Relaxed surfaces of Ca3GeO (R-3m)

Miller indices refer to the conventional cell with roughly a = 6.7 Å, c = 24.9 Å. A slab's termination, or an adsorbate's site, needn't be the most stable one. Unless it was free, the lattice is the bulk crystal's, which may come from another functional.

A (11-20) slab (36 Ca, 12 Ge and 12 O atoms), relaxed in r2SCAN:
60
Lattice="9.0983 0 0 4.23 10.449 0 0 0 28.3905" pbc="T T F"
Ca 8.674 10.356 7.708
Ca 7.521 2.007 7.944
Ca 5.595 8.256 7.944
Ca 1.573 3.022 8.973
Ca 11.543 7.238 8.969
O 8.403 3.692 9.12
Ca 6.553 5.13 9.149
O 4.711 6.572 9.119
Ge 4.878 2.254 9.314
O 11.107 5.131 9.346
Ge 8.237 8.009 9.313
Ge 13.223 10.357 9.339
Ca 3.701 4.835 10.675
Ca 9.407 5.428 10.666
Ca 2.73 0.229 10.869
Ca 10.389 10.031 10.869
Ca 7.897 2.561 11.013
Ca 5.216 7.703 11.013
Ca 4.909 2.177 12.522
Ge 1.622 2.807 12.532
Ge 6.558 5.131 12.493
Ge 11.496 7.455 12.533
Ca 8.206 8.082 12.523
O 8.674 10.354 12.527
O 7.033 1.096 12.571
O 6.083 9.167 12.572
Ca 13.225 10.36 12.645
Ca 2.814 0.176 14.205
Ca 7.772 2.519 14.197
Ca 3.642 4.857 14.189
Ca 9.478 5.401 14.185
Ca 5.338 7.744 14.194
Ca 10.306 10.082 14.201
Ca 6.56 5.135 15.745
O 8.518 3.943 15.819
O 4.599 6.32 15.819
Ge 4.832 2.231 15.858
Ca 1.541 2.858 15.868
O 11.108 5.13 15.864
Ca 11.573 7.402 15.868
Ge 8.286 8.032 15.859
Ge 13.222 10.356 15.898
Ca 7.65 2.478 17.378
Ca 5.463 7.786 17.377
Ca 3.725 4.806 17.521
Ca 9.394 5.454 17.521
Ca 2.743 0.204 17.724
Ca 10.366 10.06 17.715
O 8.672 10.355 19.045
Ge 1.573 2.785 19.077
Ge 6.559 5.133 19.052
Ge 11.542 7.479 19.077
Ca 13.218 10.354 19.241
O 7.146 1.348 19.272
O 5.969 8.916 19.27
Ca 4.879 2.013 19.421
Ca 8.237 8.247 19.417
Ca 8.03 3.032 20.446
Ca 5.087 7.232 20.447
Ca 11.108 5.132 20.683

A (11-20) slab (36 Ca, 12 Ge and 12 O atoms), relaxed in r2SCAN with the first 30 atoms held:
60
Lattice="9.0983 0 0 4.23 10.449 0 0 0 26.6968" pbc="T T F"
Ca 3.767 4.954 10.838
Ca 9.561 5.495 10.838
Ca 2.897 0.271 10.897
Ca 7.881 2.612 10.868
Ca 5.447 7.837 10.868
Ca 10.432 10.178 10.897
Ca 0 0 12.531
O 4.549 0 12.531
O 7.131 1.203 12.531
Ca 5.006 2.295 12.531
Ge 1.727 2.924 12.531
Ge 6.664 5.224 12.531
Ge 11.601 7.525 12.531
Ca 8.322 8.154 12.531
O 6.197 9.246 12.531
Ca 2.897 0.271 14.165
Ca 7.881 2.612 14.195
Ca 3.767 4.954 14.225
Ca 9.561 5.495 14.225
Ca 5.447 7.837 14.195
Ca 10.432 10.178 14.165
Ge 0 0 15.859
Ge 4.937 2.3 15.859
Ca 1.658 2.93 15.859
O 8.631 4.021 15.859
O 2.115 5.224 15.859
Ca 6.664 5.224 15.859
O 4.697 6.428 15.859
Ca 11.67 7.519 15.859
Ge 8.392 8.149 15.859
Ca 3.429 1.38 6.866
Ca 9.9 9.069 6.866
Ca 3.832 5.031 7.556
Ca 9.496 5.418 7.556
Ca 7.604 2.137 7.693
Ca 5.724 8.312 7.693
O 8.57 3.914 9.075
O 4.759 6.535 9.075
O 2.115 5.224 9.165
Ge 0 0 9.313
Ge 4.92 2.455 9.267
Ca 1.603 2.905 9.315
Ca 6.664 5.224 9.322
Ca 11.725 7.544 9.315
Ge 8.409 7.994 9.267
Ca 3.776 4.898 17.605
Ca 9.553 5.551 17.605
Ca 7.941 2.618 17.674
Ca 5.387 7.831 17.674
Ca 2.864 0.307 17.768
Ca 10.464 10.142 17.768
Ge 1.787 2.91 18.89
Ge 6.664 5.224 18.923
Ge 11.542 7.539 18.89
O 4.549 0 19.131
O 7.233 1.152 19.113
O 6.095 9.297 19.113
Ca 0 0 19.586
Ca 5.26 1.998 19.662
Ca 8.068 8.451 19.662

A (10-14) slab (27 Ca, 9 Ge and 9 O atoms), relaxed in r2SCAN with the first 17 atoms held:
45
Lattice="6.6554 0 0 0 11.2727 0 0 0 27.6703" pbc="T T F"
Ca 1.634 8.681 11.727
Ca 5.021 8.681 11.727
O 0 6.966 12.035
Ca 1.664 5.379 12.202
Ca 4.992 5.379 12.202
O 3.328 3.791 12.368
Ca 1.694 2.076 12.677
Ca 4.962 2.076 12.677
Ge 0 10.702 13.806
Ca 3.328 10.681 13.873
O 3.328 1.707 14.31
Ca 0 7.343 14.31
Ge 3.328 7.343 14.31
Ca 3.328 4.005 14.747
Ge 0 3.984 14.814
Ca 1.694 1.338 15.944
Ca 4.962 1.338 15.944
Ca 3.318 5.263 7.298
O 3.326 3.16 7.845
Ca 1.629 1.71 8.138
Ca 5.021 1.709 8.141
O -0.001 0.028 8.204
Ca 1.599 9.523 8.447
Ca 5.056 9.522 8.447
Ca 6.655 6.55 9.604
Ge 3.328 6.899 9.737
O 0 9.013 9.979
Ca 3.327 3.606 10.083
Ge 0 3.358 10.239
Ge 3.327 0.077 10.384
Ca 0 0.091 10.545
O 3.327 10.891 16.248
Ca 1.665 9.295 16.434
Ca 4.955 9.237 16.467
O 0.001 7.63 16.641
Ca 1.613 5.93 16.798
Ca 5.14 5.842 17.231
Ge 3.357 3.275 17.857
Ge 0.003 11.251 18.166
Ca 0.007 3.155 18.474
Ca 3.328 0.009 18.626
O 0.378 5.467 18.705
Ge 3.33 7.923 18.708
Ca 0.087 7.974 19.017
Ca 2.397 5.339 19.773

A (10-11) slab (36 Ca, 12 Ge and 12 O atoms), relaxed in r2SCAN with the first 20 atoms held:
60
Lattice="6.6554 0 0 0 16.9359 0 0 0 26.2469" pbc="T T F"
Ca 1.634 3.755 11.549
Ca 5.021 3.755 11.549
Ca 1.694 12.222 11.549
Ca 4.962 12.222 11.549
Ca 0 6.663 11.84
Ca 3.328 15.131 11.84
Ge 3.328 6.612 11.888
Ge 0 15.08 11.888
Ca 0 1.308 13.123
Ge 3.328 1.308 13.123
Ge 0 9.776 13.123
Ca 3.328 9.776 13.123
Ca 3.328 4.42 14.406
Ge 0 4.471 14.359
Ca 0 12.888 14.406
Ge 3.328 12.939 14.359
Ca 1.694 7.329 14.697
Ca 4.962 7.329 14.697
Ca 1.634 15.797 14.697
Ca 5.021 15.797 14.697
Ca 3.328 0.58 7.549
Ge 0 16.887 7.903
Ca 0 2.875 8.683
Ca 3.328 11.584 8.789
Ge 3.328 3.311 8.982
Ge 0 11.697 9.055
Ca 1.604 14.585 9.08
Ca 5.052 14.585 9.08
Ca 1.651 6.002 9.192
Ca 5.005 6.002 9.192
O 3.328 16.181 9.597
O 0 7.579 9.762
O 3.328 13.385 10.214
O 0 4.86 10.252
Ca 1.549 9.177 10.294
Ca 5.106 9.177 10.294
Ca 1.663 0.643 10.393
Ca 4.992 0.643 10.393
O 3.328 10.557 10.891
O 0 2.128 11.014
O 3.328 8.955 15.233
O 0 0.526 15.356
Ca 1.664 10.44 15.854
Ca 4.991 10.44 15.854
Ca 1.778 1.906 15.953
Ca 4.877 1.906 15.953
O 3.328 6.223 15.995
O 0 14.634 16.033
O 3.328 3.505 16.484
O 0 11.838 16.65
Ca 1.677 5.081 17.055
Ca 4.978 5.081 17.055
Ca 1.724 13.434 17.167
Ca 4.932 13.434 17.167
Ge 3.328 16.322 17.191
Ge 0 7.772 17.264
Ca 0 16.436 17.458
Ca 3.328 8.208 17.564
Ge 3.328 11.132 18.343
Ca 0 10.503 18.698

A (01-12) slab (18 Ca, 6 Ge and 6 O atoms), relaxed in r2SCAN:
30
Lattice="6.6554 0 0 0 9.0983 0 0 0 25.469" pbc="T T F"
Ca 3.376 3.795 7.797
Ca 0.941 1.33 7.901
Ge 0.088 4.161 8.12
O 2.972 1.888 8.855
Ca 1.694 6.163 9.86
Ca 5.16 6.151 9.867
O 3.439 4.553 10.025
Ca 3.384 0.098 10.14
Ca 5.056 2.813 10.268
Ge 0.049 9.033 10.33
Ca 1.772 2.961 10.524
O 3.403 7.135 11.216
Ca 3.453 5.029 12.37
Ge 0.105 4.955 12.475
Ca 1.721 7.847 12.735
Ca 5.049 7.916 12.734
Ge 3.433 1.709 12.994
Ca 0.126 1.635 13.099
O 0.075 8.628 14.253
Ca 5.1 3.703 14.945
Ge 3.377 6.729 15.139
Ca 1.728 3.851 15.201
Ca 0.056 6.566 15.329
O 0.112 2.112 15.444
Ca 1.832 0.513 15.602
Ca 5.021 0.502 15.609
O 6.3 4.776 16.614
Ge 3.416 2.503 17.349
Ca 4.268 5.334 17.568
Ca 0.048 2.869 17.672
